Relaxed point defects in Mg2CdTeSe2 (Cmc21)

Each is one defect in a periodic cell, named by the atoms that it adds and removes. Nearby atoms may have rearranged, and its site needn't be the most stable one. Unless it was free, the lattice is the bulk crystal's, which may come from another functional.

Cd in place of one Te atom (Cd9Mg16Se16Te7, charge +4), loosely relaxed in r2SCAN+rVV10:
48
Lattice="0 -7.4976 7.0644 0 -7.4976 -7.0644 13.0823 0 0" pbc="T T T"
Te 13.081 -10.068 -4.585
Se 4.315 -10.003 -4.519
Se 8.756 -10.011 -4.509
Te 6.543 -6.07 -4.539
Se 10.784 -6.358 -4.377
Se 2.3 -6.35 -4.385
Cd -0.001 -5.186 -4.16
Cd 6.535 -8.742 -3.736
Mg 8.839 -4.853 -3.601
Mg 4.246 -4.843 -3.615
Mg 10.694 -8.755 -3.525
Mg 2.38 -8.744 -3.53
Se 4.297 -12.497 -1.096
Se 8.779 -12.507 -1.096
Se 2.201 -8.812 -0.968
Se 10.877 -8.835 -0.966
Se 4.165 -4.884 -1.044
Se 8.918 -4.89 -1.032
Te 6.547 -1.387 -1.025
Se 2.396 -1.116 -0.979
Se 10.692 -1.13 -0.972
Te 6.541 -8.706 -0.926
Te 13.073 -12.636 -0.381
Cd 6.539 -5.9 -0.405
Cd 6.536 -13.698 -0.285
Cd 0.005 -1.576 -0.277
Mg 4.271 -10.168 -0.134
Mg 8.802 -10.181 -0.125
Mg 4.29 -2.565 0.016
Mg 8.794 -2.572 0.028
Mg 2.53 -13.808 0.122
Mg 10.537 -13.823 0.13
Cd 0.004 -9.795 0.143
Mg 3.233 -6.837 0.169
Mg 9.868 -6.846 0.163
Cd 0.005 -5.142 1.257
Se 4.244 -9.983 2.43
Se 8.843 -9.994 2.438
Te 6.534 -6.185 2.446
Se 2.152 -6.23 2.472
Se 10.934 -6.234 2.473
Te 0.003 -9.923 2.954
Cd 6.546 -8.903 3.234
Mg 4.301 -4.859 3.436
Mg 8.775 -4.872 3.434
Mg 2.385 -8.67 3.52
Mg 10.702 -8.676 3.526
Cd 13.076 -5.042 4.078

Cd in place of one Te atom (Cd9Mg16Se16Te7, charge -2), loosely relaxed in r2SCAN+rVV10:
48
Lattice="0 -7.4976 7.0644 0 -7.4976 -7.0644 13.0823 0 0" pbc="T T T"
Se 2.486 -6.352 -4.651
Se 4.269 -10.066 -4.547
Te 13.076 -9.758 -4.501
Se 8.844 -10.046 -4.351
Te 6.641 -6.164 -4.35
Se 11.057 -6.174 -4.276
Cd 6.517 -8.901 -3.694
Mg 2.314 -8.68 -3.577
Mg 4.272 -4.916 -3.576
Mg 10.828 -8.587 -3.446
Mg 9.004 -4.977 -3.413
Cd 0.578 -5.324 -2.898
Te 13.058 -12.586 -1.163
Se 4.343 -12.4 -1.037
Se 2.276 -8.832 -1.005
Se 4.197 -4.947 -1.003
Te 6.554 -8.779 -0.854
Se 10.77 -8.786 -0.865
Se 8.772 -12.442 -0.77
Se 8.872 -5.01 -0.824
Te 6.575 -1.428 -0.796
Se 10.69 -1.033 -0.788
Cd 0.098 -2.309 -0.59
Mg 2.052 -6.363 -0.42
Cd 12.704 -4.88 -0.329
Cd 6.489 -6.033 -0.16
Mg 2.302 -13.684 -0.119
Cd 6.504 -13.695 -0.118
Cd 13.066 -9.987 -0.1
Mg 4.122 -2.542 -0.072
Mg 4.258 -10.063 -0.007
Mg 8.822 -10.074 0.134
Mg 8.963 -2.623 0.138
Mg 10.865 -13.696 0.199
Mg 10.714 -6.526 0.336
Se 2.184 -6.244 2.263
Se 4.29 -10.016 2.555
Te 0.006 -10.103 2.732
Se 8.803 -10.085 2.706
Te 6.481 -6.148 2.687
Cd 12.873 -5.049 2.809
Se 10.56 -6.448 2.869
Mg 2.252 -8.592 3.343
Cd 6.545 -8.865 3.445
Mg 4.085 -4.957 3.44
Mg 8.763 -4.907 3.738
Mg 10.799 -8.804 3.751
Se 2.438 -8.48 5.897

Cd in place of one Te atom (Cd9Mg16Se16Te7, charge +3, atomic moments summing to 0.4 μB), relaxed in r2SCAN+rVV10:
48
Lattice="0 -7.4976 7.0644 0 -7.4976 -7.0644 13.0823 0 0" pbc="T T T"
Se 4.299 -10.035 -4.506
Se 8.781 -10.037 -4.504
Te 6.542 -6.115 -4.482
Te 0 -9.998 -4.435
Se 2.305 -6.335 -4.425
Se 10.777 -6.334 -4.425
Cd 0 -5.166 -4.255
Cd 6.541 -8.808 -3.728
Mg 4.246 -4.86 -3.592
Mg 8.836 -4.86 -3.591
Mg 2.391 -8.714 -3.524
Mg 10.689 -8.715 -3.529
Se 4.276 -12.485 -1.033
Se 8.803 -12.482 -1.031
Se 2.215 -8.783 -0.965
Se 10.868 -8.785 -0.969
Se 4.247 -4.906 -1.021
Se 8.842 -4.903 -1.02
Te 6.54 -1.347 -0.973
Se 2.339 -1.197 -0.971
Se 10.742 -1.197 -0.97
Te 6.54 -8.806 -0.925
Te 0 -12.625 -0.531
Cd 6.547 -6.07 -0.288
Cd 6.54 -13.648 -0.232
Cd 0 -1.896 -0.182
Mg 4.251 -10.134 -0.069
Mg 8.83 -10.131 -0.068
Mg 4.285 -2.573 0.021
Mg 8.795 -2.57 0.023
Mg 2.467 -13.855 0.069
Mg 10.612 -13.854 0.069
Cd 0 -9.829 0.051
Mg 2.847 -6.619 0.094
Mg 10.254 -6.613 0.086
Cd 0.002 -4.94 0.902
Se 4.252 -10 2.491
Se 8.826 -10 2.493
Se 2.151 -6.217 2.534
Te 6.537 -6.169 2.538
Se 10.925 -6.22 2.534
Te 13.081 -9.914 2.862
Cd 6.539 -8.879 3.279
Mg 2.371 -8.659 3.519
Mg 10.706 -8.661 3.52
Mg 4.264 -4.895 3.487
Mg 8.81 -4.898 3.489
Cd 13.075 -5.128 3.86

Cd in place of one Te atom (Cd9Mg16Se16Te7, charge -1, atomic moments summing to 0.4 μB), relaxed in r2SCAN+rVV10:
48
Lattice="0 -7.4976 7.0644 0 -7.4976 -7.0644 13.0823 0 0" pbc="T T T"
Se 2.575 -6.419 -4.653
Se 4.282 -10.086 -4.556
Se 8.848 -10.044 -4.403
Te 6.653 -6.144 -4.409
Te 0.005 -9.769 -4.302
Se 11.011 -6.219 -4.31
Cd 6.527 -8.882 -3.744
Mg 4.301 -4.891 -3.589
Mg 2.397 -8.698 -3.503
Mg 8.987 -4.931 -3.472
Mg 10.752 -8.59 -3.408
Cd 0.524 -5.594 -3.072
Se 4.315 -12.41 -1.091
Se 4.192 -4.921 -1.023
Te 0.007 -12.602 -0.922
Se 8.796 -12.44 -0.851
Se 2.248 -8.789 -0.93
Te 6.544 -8.807 -0.903
Se 8.763 -4.967 -0.895
Se 10.807 -8.76 -0.827
Te 6.555 -1.388 -0.837
Se 10.736 -1.073 -0.846
Cd 12.642 -4.796 -0.612
Mg 2.071 -6.287 -0.448
Cd 6.506 -13.654 -0.178
Cd 6.439 -6.084 -0.189
Mg 2.385 -13.773 -0.108
Mg 4.137 -2.529 -0.071
Cd 0.019 -2.216 -0.117
Mg 4.247 -10.074 -0.014
Cd 13.074 -9.958 0.025
Mg 8.825 -10.074 0.093
Mg 8.927 -2.596 0.088
Mg 10.783 -13.743 0.185
Mg 10.584 -6.434 0.21
Se 2.118 -6.251 2.267
Se 4.272 -9.995 2.548
Te 6.53 -6.156 2.646
Se 8.829 -10.033 2.661
Se 10.765 -6.344 2.75
Te 0 -10.191 2.841
Cd 13.042 -5.022 3.293
Cd 6.545 -8.868 3.402
Mg 2.213 -8.62 3.37
Mg 4.109 -4.988 3.379
Mg 8.841 -4.922 3.648
Mg 10.84 -8.736 3.663
Se 2.298 -8.597 5.957

Cd in place of one Te atom (Cd9Mg16Se16Te7, charge -3, atomic moments summing to 0.3 μB), loosely relaxed in r2SCAN+rVV10:
48
Lattice="0 -7.4976 7.0644 0 -7.4976 -7.0644 13.0823 0 0" pbc="T T T"
Se 2.396 -6.342 -4.574
Se 10.759 -6.324 -4.543
Se 4.29 -10.05 -4.438
Se 8.834 -10.068 -4.388
Te 0.024 -9.815 -4.36
Te 6.551 -6.145 -4.291
Cd 6.559 -8.885 -3.634
Mg 2.32 -8.663 -3.477
Mg 10.812 -8.642 -3.466
Mg 4.173 -4.909 -3.478
Mg 8.95 -4.966 -3.422
Cd 0.09 -5.567 -3.309
Te 13.057 -12.548 -1.175
Se 4.326 -12.345 -0.888
Se 10.767 -8.768 -0.884
Se 2.282 -8.702 -0.905
Se 4.148 -4.927 -0.914
Se 10.807 -1.112 -0.866
Se 8.724 -12.421 -0.842
Te 6.556 -8.753 -0.797
Se 8.833 -4.991 -0.847
Cd 12.863 -4.909 -0.798
Te 6.605 -1.413 -0.752
Cd 0.258 -2.362 -0.332
Cd 6.497 -13.677 -0.062
Cd 13.08 -9.981 -0.106
Cd 6.468 -5.987 -0.133
Mg 10.832 -13.721 -0.035
Mg 2.227 -13.62 -0.05
Mg 2.066 -6.28 -0.03
Mg 4.159 -2.542 0.04
Mg 8.837 -10.064 0.124
Mg 4.236 -9.984 0.082
Mg 9.023 -2.602 0.093
Mg 10.804 -6.427 0.171
Cd 12.967 -5.125 1.94
Se 4.307 -10.026 2.647
Se 2.333 -6.322 2.572
Te 0.035 -10.105 2.702
Se 8.811 -10.08 2.697
Se 10.615 -6.437 2.748
Te 6.492 -6.143 2.725
Cd 6.569 -8.851 3.486
Mg 2.263 -8.664 3.523
Mg 4.151 -4.932 3.608
Mg 10.856 -8.779 3.667
Mg 8.821 -4.946 3.661
Se 2.518 -8.438 6.052

One interstitial Mg atom (Cd16Mg33Se32Te16, charge +2), relaxed in r2SCAN+rVV10:
97
Lattice="0 -14.9952 0 -13.0823 -7.4976 0 0 -7.4976 -14.1287" pbc="T T T"
Mg -8.879 -25.083 -14.083
Mg -10.746 -21.332 -14.125
Mg -8.873 -17.561 -14.088
Mg -4.225 -17.573 -14.105
Mg -10.742 -13.815 -14.107
Mg -4.187 -10.076 -14.124
Se -10.829 -21.306 -11.571
Se -2.298 -21.292 -11.582
Se -2.241 -13.789 -11.581
Se -4.25 -10.028 -11.563
Se -8.807 -25.057 -11.517
Te -6.525 -21.163 -11.487
Se -8.815 -17.549 -11.504
Se -4.293 -17.53 -11.523
Te -0.007 -17.383 -11.496
Se -10.806 -13.788 -11.521
Te -13.045 -17.387 -11.444
Te -6.539 -13.635 -11.445
Cd -0.028 -20.113 -10.885
Cd -6.525 -23.884 -10.777
Cd -13.076 -20.116 -10.773
Cd -6.556 -16.359 -10.79
Mg -8.868 -19.965 -10.654
Mg -4.171 -12.405 -10.66
Mg -10.757 -23.672 -10.598
Mg -4.216 -19.916 -10.591
Mg -2.331 -16.154 -10.607
Mg -8.872 -12.426 -10.554
Mg -2.31 -8.662 -10.605
Mg -10.727 -16.149 -10.547
Se -8.803 -20.153 -8.088
Se -4.138 -12.394 -8.073
Te -0.204 -4.991 -8.053
Se -10.821 -23.757 -8.027
Te -13.032 -20.058 -7.95
Se -4.326 -19.925 -8.02
Se -2.333 -16.162 -8.032
Te -6.533 -8.919 -7.951
Se -2.225 -8.682 -8.029
Te -6.629 -16.302 -7.884
Se -10.692 -16.129 -7.896
Se -8.831 -12.545 -7.931
Cd -6.36 -13.482 -7.372
Cd -0.056 -17.296 -7.253
Cd -6.506 -21.208 -7.223
Mg -8.888 -17.861 -7.184
Cd -13.055 -17.342 -7.209
Mg -11.05 -13.652 -7.201
Mg -4.167 -10.035 -7.056
Mg -2.409 -6.327 -7.058
Mg -10.782 -21.401 -7.046
Mg -4.234 -17.563 -7.045
Mg -2.258 -13.81 -7.05
Mg -8.873 -10.097 -7.039
Mg -8.657 -15.085 -5.927
Se -8.787 -17.435 -4.582
Se -10.7 -13.861 -4.598
Se -10.804 -21.267 -4.484
Se -4.21 -17.574 -4.484
Se -2.276 -13.821 -4.487
Te -6.573 -13.698 -4.469
Se -4.3 -10.053 -4.495
Se -8.799 -10.028 -4.479
Se -2.26 -6.33 -4.498
Te -13.023 -9.909 -4.44
Te -0.032 -9.932 -4.4
Te -6.536 -6.131 -4.412
Cd -0.011 -12.658 -3.671
Cd -6.543 -8.852 -3.665
Cd -0.038 -5.115 -3.716
Cd -6.405 -16.444 -3.591
Mg -8.862 -19.91 -3.528
Mg -10.837 -16.219 -3.467
Mg -2.272 -16.195 -3.512
Mg -8.865 -12.359 -3.48
Mg -4.166 -12.404 -3.528
Mg -2.356 -8.697 -3.51
Mg -10.724 -8.643 -3.496
Mg -4.186 -4.952 -3.502
Se -8.809 -19.929 -0.968
Se -2.246 -16.213 -0.956
Se -4.285 -12.445 -0.983
Se -2.289 -8.708 -0.956
Se -10.81 -16.215 -0.94
Te -13.054 -12.591 -0.914
Te 0.001 -12.598 -0.859
Se -8.808 -12.441 -0.941
Se -10.798 -8.69 -0.936
Se -4.265 -4.955 -0.945
Te -6.543 -16.344 -0.84
Te -6.549 -8.831 -0.848
Cd -6.535 -13.602 -0.166
Cd -0.023 -9.867 -0.18
Cd -6.541 -6.102 -0.157
Cd -13.057 -9.863 -0.146
Mg -2.345 -13.832 -0.017
Mg -2.309 -6.329 -0.016

Te in place of one Cd atom (Cd15Mg32Se32Te17, charge +2), relaxed in r2SCAN+rVV10:
96
Lattice="0 -14.9952 0 -13.0823 -7.4976 0 0 -7.4976 -14.1287" pbc="T T T"
Mg -8.833 -25.04 -14.122
Mg -10.742 -21.299 -14.107
Mg -2.408 -21.333 -14.117
Mg -8.865 -17.574 -14.125
Mg -4.226 -17.545 -14.121
Mg -10.66 -13.833 -14.119
Mg -2.32 -13.799 -14.11
Mg -4.197 -10.078 -14.125
Se -8.796 -17.552 -11.55
Se -4.259 -10.058 -11.551
Se -8.765 -25.003 -11.548
Te -13.068 -24.77 -11.451
Se -10.844 -21.291 -11.534
Se -2.527 -21.293 -11.482
Te -6.597 -21.14 -11.497
Se -4.28 -17.508 -11.547
Te -13.071 -17.334 -11.451
Se -10.533 -13.797 -11.483
Se -2.212 -13.794 -11.538
Te -6.458 -13.642 -11.496
Te -13.07 -27.642 -11.016
Cd -6.557 -16.345 -10.751
Cd -6.489 -23.841 -10.747
Cd -13.07 -20.06 -10.72
Mg -8.897 -19.911 -10.559
Mg -4.158 -12.417 -10.558
Mg -10.594 -23.599 -10.503
Mg -4.41 -19.815 -10.502
Mg -10.706 -16.227 -10.525
Mg -2.449 -16.102 -10.51
Mg -8.648 -12.316 -10.504
Mg -2.351 -8.729 -10.526
Te -13.076 -12.479 -8.142
Se -10.755 -23.635 -7.967
Se -8.816 -19.904 -7.995
Se -4.296 -19.887 -7.967
Se -10.83 -16.187 -7.977
Se -2.308 -16.137 -7.974
Se -8.773 -12.389 -7.969
Se -4.251 -12.408 -7.995
Se -2.237 -8.691 -7.977
Te -13.073 -20.07 -7.904
Te -6.551 -16.293 -7.937
Te -6.513 -8.796 -7.933
Cd -13.074 -24.655 -7.239
Cd -6.567 -21.079 -7.188
Cd -6.502 -13.581 -7.192
Cd -13.074 -17.374 -7.137
Mg -10.673 -13.821 -7.087
Mg -2.398 -6.327 -7.087
Mg -10.737 -21.252 -6.985
Mg -8.858 -17.538 -7.019
Mg -4.248 -17.519 -6.999
Mg -2.328 -13.755 -6.989
Mg -8.816 -10.023 -6.995
Mg -4.208 -10.043 -7.019
Se -8.807 -17.514 -4.462
Se -4.266 -17.514 -4.452
Se -10.835 -13.765 -4.538
Se -4.259 -10.017 -4.461
Se -2.234 -6.267 -4.538
Se -10.824 -21.264 -4.413
Se -2.244 -13.767 -4.417
Te -6.536 -13.63 -4.385
Se -8.799 -10.016 -4.449
Te -13.075 -9.914 -4.448
Te -6.533 -6.133 -4.381
Te -13.075 -17.402 -4.313
Cd -6.538 -16.356 -3.681
Cd -13.076 -12.62 -3.657
Cd -6.526 -8.859 -3.677
Cd -13.076 -20.119 -3.588
Mg -8.856 -19.887 -3.505
Mg -2.317 -16.159 -3.513
Mg -10.738 -16.13 -3.52
Mg -8.88 -12.405 -3.539
Mg -4.213 -12.391 -3.507
Mg -10.75 -8.662 -3.511
Mg -2.329 -8.632 -3.519
Mg -4.189 -4.906 -3.54
Se -8.824 -12.441 -0.969
Se -4.241 -4.944 -0.97
Se -8.783 -19.914 -0.938
Te -6.512 -16.32 -0.862
Se -10.793 -16.177 -0.937
Se -2.255 -16.189 -0.941
Te -13.071 -12.568 -0.854
Se -4.282 -12.418 -0.94
Te -6.547 -8.821 -0.859
Se -10.81 -8.691 -0.939
Se -2.267 -8.679 -0.935
Te -13.075 -20.114 -0.679
Cd -13.071 -17.333 -0.278
Cd -6.556 -13.591 -0.193
Cd -6.51 -6.092 -0.192
Cd -13.074 -9.843 -0.146
